Relaxed surfaces of RbGa4O4H3F8 (P1)

Miller indices refer to the conventional cell with roughly a = 7.2 Å, b = 7.2 Å, c = 7.3 Å, alpha = 59.6°, beta = 60.0°, gamma = 58.5°. A slab's termination, or an adsorbate's site, needn't be the most stable one. Unless it was free, the lattice is the bulk crystal's, which may come from another functional.

A (001) slab (16 F, 8 Ga, 6 H, 8 O and 2 Rb atoms), relaxed in r2SCAN with the first 17 atoms held:
40
Lattice="7.0352 0 0 3.5083 6.2853 0 0 0 27.6823" pbc="T T F"
O 2.15 1.214 11.7
F 4.79 1.258 11.668
F 3.52 3.705 11.664
H 1.276 1.319 12.097
Rb 6.881 4.457 12.327
Ga 3.468 2.105 12.729
F 4.856 2.845 13.787
F 2.067 2.851 13.795
F 3.51 0.6 13.888
O 5.638 5.026 15.212
O 8.302 5.007 15.244
H 4.761 5.426 15.224
H 9.161 5.437 15.166
F 6.993 2.67 15.384
Ga 1.801 3.202 15.745
Ga 5.148 3.199 15.745
Ga 6.971 6.272 15.715
F 3.449 4.947 8.094
H 8.466 3.136 8.869
H 5.672 3.146 9.013
O 2.196 2.776 9.327
F 3.541 0.438 9.367
O 4.866 2.776 9.385
O 7.049 1.385 9.591
Ga 3.516 4.123 9.672
Ga 1.739 0.983 9.849
Ga 5.34 0.97 9.866
F 4.986 5.367 10.196
F 9.092 5.398 10.299
F 4.85 1.257 16.015
F 2.093 1.293 16.063
O 3.475 3.79 16.116
F 8.199 3.496 17.564
F 7.018 5.905 17.592
O 5.653 3.118 17.683
H 4.777 3.196 18.086
Rb 9.967 5.9 18.399
Ga 6.741 4.332 18.611
F 5.258 4.981 19.443
F 7.947 4.533 19.89

A (211) slab (24 F, 12 Ga, 9 H, 12 O and 3 Rb atoms), relaxed in r2SCAN with the first 25 atoms held:
60
Lattice="7.1913 0 0 0.2668 10.1351 0 0 0 26.7198" pbc="T T F"
F 2.606 7.488 11.565
F 5.253 7.551 11.632
F 6.277 9.989 11.552
H 5.598 2.825 11.657
F 1.727 9.995 11.684
Ga 0.126 1.176 12.064
Ga 3.949 6.157 12.054
O 5.893 2.363 12.449
O 5.21 4.922 12.405
F 1.556 2.423 12.481
F 2.365 5.016 12.482
H 7.325 5.264 13.384
Rb 3.945 0.092 13.56
O 7.2 0.496 13.83
Ga 1.943 3.733 13.835
Ga 5.563 3.78 13.77
F 3.702 3.031 13.915
O 0.196 4.464 13.92
F 3.814 6.964 13.854
H 0.751 9.797 13.9
F 6 2.488 15.168
F 1.456 2.551 15.234
F 2.48 4.989 15.155
F 5.121 4.995 15.286
H 2.067 7.96 15.259
F 3.184 5.513 7.133
F 0.13 2.214 7.537
H 2.414 7.804 8.006
F 5.554 5.044 8.281
Ga 4.118 6.129 8.535
Rb 0.927 4.756 8.601
Ga 0.315 0.885 8.656
O 2.648 7.374 8.838
F 5.368 7.571 8.786
O 1.937 9.955 8.787
F 6.171 10.113 8.856
H 3.675 0.062 9.648
Ga 2.231 8.736 10.145
O 3.782 5.408 10.234
F 0.334 8.121 10.219
Ga 5.742 8.73 10.232
F 0.168 1.879 10.26
O 4.022 9.502 10.315
H 4.43 4.701 10.361
F 5.469 7.765 15.338
Ga 3.879 6.35 15.593
Ga 0.125 1.162 15.754
O 2.385 7.457 16.019
O 1.629 9.992 16.111
F 5.7 0.038 16.168
Rb 0.17 4.661 16.982
Ga 5.471 8.522 17.003
Ga 2.086 8.812 17.34
H 3.792 0.225 17.373
F 7.208 1.981 17.387
O 4.59 6.732 17.368
O 3.969 9.436 17.639
F 7.075 8.234 17.758
H 3.901 6.824 18.049
F 2.254 7.755 18.757

A (100) slab (16 F, 8 Ga, 6 H, 8 O and 2 Rb atoms), relaxed in r2SCAN with the first 15 atoms held:
40
Lattice="7.1913 0 0 -3.5303 6.2729 0 0 0 28.1259" pbc="T T F"
Ga -1.764 5.229 11.885
Ga -0.01 2.118 11.983
Ga 1.807 5.228 11.964
F 5.874 0.741 12.324
F 1.324 0.822 12.427
F 3.566 4.7 12.433
Rb 3.809 2.089 13.831
O -0.127 2.575 13.819
F -1.327 4.974 13.77
F 1.32 5.064 13.788
H 0.348 1.932 14.356
Ga 0.016 4.165 14.934
O 1.277 3.356 15.931
F -1.569 3.477 15.94
F -0.12 5.859 15.945
F 6.903 0.189 7.656
Ga -3.402 6.196 9.304
F 0.001 1.618 10.13
O -2.071 5.404 10.086
F 2.242 5.471 10.106
H -1.621 3.289 10.631
H 0 6.052 10.629
O -1.422 3.322 11.577
O 0.066 5.855 11.574
F 1.442 3.365 11.659
H 1.789 1.107 16.584
H 3.515 4.2 16.695
F 4.992 1.259 17.41
O 2.071 1.27 17.493
O 3.525 3.748 17.55
Ga 1.687 3.157 17.609
Ga 5.32 3.109 17.866
Ga 3.514 0.051 17.952
F -1.343 4.928 18.132
F -0.031 2.626 18.34
F 1.326 4.911 18.311
Rb -3.457 6.232 19.478
F 4.894 2.86 19.618
O 3.432 0.494 19.717
H 3.89 1.332 19.873

A (01-1) slab (24 F, 12 Ga, 9 H, 12 O and 3 Rb atoms), relaxed in r2SCAN with the first 24 atoms held:
60
Lattice="7.2072 0 0 -0.1858 10.137 0 0 0 26.6903" pbc="T T F"
O 5.719 2.554 11.388
F 2.104 4.969 11.385
F 1.23 2.476 11.544
F 4.773 5.042 11.553
F 3.485 3.009 12.809
Ga 5.284 3.695 12.834
O 7.039 4.41 12.77
F 3.474 6.944 12.802
H 6.495 9.77 12.76
O -0.006 0.441 12.854
Ga 1.667 3.779 12.931
Rb 3.059 9.869 13.116
H 7.085 5.233 13.268
F 1.247 2.343 14.189
F 5.698 2.419 14.239
O 1.972 4.986 14.23
F 4.854 4.968 14.196
Ga 7.069 1.124 14.618
Ga 3.308 6.144 14.64
H 1.176 7.058 14.658
O 1.955 7.526 14.981
F 5.547 9.942 14.979
F 4.672 7.448 15.137
F 1.009 10.015 15.147
F 5.031 7.646 8.073
H 3.425 6.847 8.718
F 0.156 8.187 9.015
O 3.311 9.347 9.119
H 3.416 0.145 9.346
F 0.133 1.934 9.287
O 2.709 6.713 9.367
Ga 5.233 8.775 9.436
Rb 7.103 4.609 9.702
Ga 1.779 8.485 9.743
O 5.593 10.096 10.514
F 1.301 10.128 10.562
F 4.897 7.405 10.709
Ga 7.101 1.181 10.956
H 4.919 2.143 11.043
Ga 3.369 6.297 11.119
F 1.736 7.704 11.389
H 2.831 4.581 16.284
F 7.053 1.829 16.386
O 3.443 5.317 16.431
Ga 1.542 8.679 16.444
O 3.27 9.439 16.368
F 6.935 8.042 16.452
Ga 5.068 8.719 16.553
H 3.524 0.024 17.008
F 4.598 7.284 17.721
Rb 6.401 4.79 17.774
F 1.082 10.01 17.804
F 1.978 7.516 17.898
O 5.365 9.938 17.862
Ga 6.902 0.875 18.033
Ga 3.138 6.033 18.137
F 1.694 5.027 18.525
O 7.135 2.286 19.081
F 4.229 5.404 19.389
H -0.004 2.104 20.02
